Relaxed surfaces of Hg2VO3 (P-1)

Miller indices refer to the conventional cell with roughly a = 3.6 Å, b = 4.9 Å, c = 11.6 Å, alpha = 85.6°, beta = 85.8°, gamma = 89.8°. A slab's termination, or an adsorbate's site, needn't be the most stable one. Unless it was free, the lattice is the bulk crystal's, which may come from another functional.

A (010) slab (12 Hg, 18 O and 6 V atoms), relaxed in r2SCAN with the first 16 atoms held:
36
Lattice="3.5777 0 0 -1.0144 11.4787 0 0 0 29.9685" pbc="T T F"
Hg 3.258 2.978 12.145
O 1.739 9.714 12.157
O 1.059 0.82 12.947
Hg -0.459 7.557 12.959
Hg 1.989 4.288 14.086
V 1.059 0.558 14.534
O 1.851 8.102 14.719
O 2.842 0.134 14.964
O 0.035 10.085 15.005
O 1.025 2.117 15.25
V 1.818 9.662 15.434
Hg 0.888 5.931 15.882
Hg 3.336 2.663 17.01
O 1.818 9.4 17.022
O 1.137 0.505 17.812
Hg -0.381 7.242 17.824
Hg 2.854 3.023 7.45
O 1.003 1.101 8.064
Hg 1.231 4.71 9.037
V 1.002 0.87 9.673
O 1.814 8.443 9.846
O 2.784 0.476 10.068
O -0.019 10.433 10.154
O 0.961 2.449 10.363
V 1.768 9.957 10.558
Hg 0.492 6.688 10.668
Hg 2.385 3.531 19.301
V 1.109 0.263 19.41
O 1.915 7.77 19.605
O 1.881 11.265 19.815
O 0.092 9.744 19.9
O 1.063 1.777 20.122
V 1.874 9.349 20.295
Hg 1.646 5.51 20.931
O 1.874 9.118 21.904
Hg 0.022 7.197 22.518

A (012) slab (12 Hg, 18 O and 6 V atoms), relaxed in r2SCAN:
36
Lattice="3.5777 0 0 -0.8578 14.5728 0 0 0 27.193" pbc="T T F"
O 1.124 8.646 7.531
O 1.065 11.246 8.142
V 1.108 9.633 8.758
Hg -0.314 12.706 8.853
O 2.885 9.636 9.414
Hg 2.883 0.346 9.531
Hg 1.813 2.778 9.955
O 1.088 8.487 10.435
Hg 0.651 5.151 10.576
V 2.874 8.46 10.993
O 1.218 11.723 11.145
O 2.873 6.764 11.355
O 1.168 14.261 11.889
O 2.877 9.234 12.413
V 1.212 12.627 12.462
Hg 0.751 1.263 12.83
O -0.581 12.623 13.073
Hg 3.073 3.545 13.451
Hg 1.989 5.991 13.742
O 1.207 11.486 14.12
Hg 0.733 8.273 14.363
V -0.585 11.481 14.731
O 2.185 0.302 14.781
O -0.541 9.848 15.304
O 2.189 2.772 15.838
O -0.592 12.386 16.048
V 2.188 1.076 16.2
Hg 0.834 4.385 16.617
O 0.396 1.049 16.758
Hg -0.328 6.758 17.238
Hg 2.179 9.19 17.662
O 1.319 14.473 17.779
Hg 0.941 11.403 18.34
V -0.481 14.476 18.435
O -0.438 12.863 19.052
O 0.361 0.89 19.662

A (011) slab (24 Hg, 36 O and 12 V atoms), relaxed in r2SCAN with the first 28 atoms held:
72
Lattice="7.1554 0 0 -0.9361 12.1778 0 0 0 28.6248" pbc="T T F"
O 1.137 5.479 11.865
O 4.715 5.479 11.865
O 2.832 2.795 12.174
O 6.41 2.795 12.174
Hg 0.966 11.338 12.515
Hg 4.544 11.338 12.515
V 1.137 5.873 13.426
V 4.715 5.873 13.426
O 1.104 7.589 13.459
O 4.682 7.589 13.459
Hg 0.633 1.137 13.771
Hg 4.211 1.137 13.771
O 2.92 5.657 13.988
O 6.498 5.657 13.988
O 1.127 4.272 14.636
O 4.705 4.272 14.636
Hg -0.164 8.792 14.854
Hg 3.414 8.792 14.854
O 2.944 2.34 15.166
O 6.522 2.34 15.166
V 2.911 4.056 15.199
V 6.488 4.056 15.199
Hg 2.145 10.769 16.11
Hg 5.723 10.769 16.11
O 1.215 7.134 16.451
O 4.793 7.134 16.451
O 2.911 4.449 16.759
O 6.488 4.449 16.759
O 1.047 3.784 7.337
O 4.604 3.808 7.358
Hg 6.324 7.56 7.669
Hg 4.963 9.826 8.176
O 0.813 6.062 8.708
V 1.016 4.32 8.815
O 4.608 6.057 8.808
V 4.609 4.315 8.851
Hg 0.174 11.319 9.2
Hg 3.438 11.695 9.297
O 6.397 4.077 9.427
O 2.783 4.174 9.469
O 1.039 2.65 10.032
O 4.579 2.765 10.063
Hg 3.312 7.22 10.104
O 2.973 0.762 10.413
O 6.263 0.771 10.448
Hg -0.215 7.044 10.533
V 6.385 2.447 10.595
V 2.809 2.497 10.589
Hg 2.069 9.144 11.445
Hg 5.68 9.102 11.631
Hg 5.523 0.826 16.994
Hg 1.978 0.784 17.179
V 1.239 7.431 18.036
V 4.818 7.481 18.03
Hg 4.261 2.883 18.093
O 1.075 9.166 18.212
O 4.94 9.157 18.178
Hg 0.735 2.708 18.52
O -0.531 7.163 18.561
O 3.009 7.277 18.592
O 1.265 5.754 19.155
O 4.806 5.851 19.198
Hg -0.326 10.409 19.329
Hg 2.939 10.794 19.415
O 6.596 3.872 19.817
V 3.032 5.607 19.809
V 6.594 5.613 19.774
O 3.234 3.865 19.916
Hg 6.243 0.102 20.451
Hg 4.881 2.368 20.958
O 3 6.143 21.287
O 6.599 6.12 21.267

A (111) slab (16 Hg, 24 O and 8 V atoms), relaxed in r2SCAN with the first 22 atoms held:
48
Lattice="6.0009 0 0 2.0969 11.573 0 0 0 24.923" pbc="T T F"
O 3.5 8.686 10.333
O 4.092 1.18 10.667
Hg 1.955 1.828 10.787
V 6.706 11.12 10.766
Hg 5.711 3.254 10.942
Hg 3.699 5.004 11.104
Hg 1.454 6.43 11.259
V 4.8 8.711 11.28
O 5.318 7.077 11.379
O 8.007 11.145 11.713
O 5.29 10.559 11.89
O 4.131 8.857 13.033
O 7.414 8.272 13.21
O 2.006 0.766 13.544
V 4.62 10.706 13.643
Hg 5.87 1.414 13.664
Hg 3.624 2.839 13.819
Hg 1.613 4.59 13.981
Hg 5.369 6.015 14.136
V 2.714 8.296 14.157
O 3.232 6.663 14.256
O 5.921 10.73 14.59
O 6.006 1.105 6.939
O 2.374 9.677 7.252
Hg 4.033 2.038 7.378
O 5.689 9 7.493
Hg 1.808 3.484 7.775
V 2.638 11.327 7.84
Hg 5.904 5.358 8.136
Hg 3.683 6.845 8.355
V 7.002 9.052 8.382
O 1.982 0.085 8.527
O 1.499 7.407 8.565
O 7.359 11.036 9.027
O 6.251 9.272 10.161
O 3.17 10.144 14.762
O 2.062 8.38 15.896
O 5.824 0.436 16.358
O 5.341 7.759 16.396
V 2.418 10.364 16.541
Hg 3.64 0.998 16.568
Hg 1.419 2.486 16.787
Hg 5.515 4.36 17.148
V 6.783 8.09 17.083
O 3.731 10.416 17.43
Hg 3.29 5.805 17.545
O 7.046 9.739 17.671
O 1.318 6.739 17.984
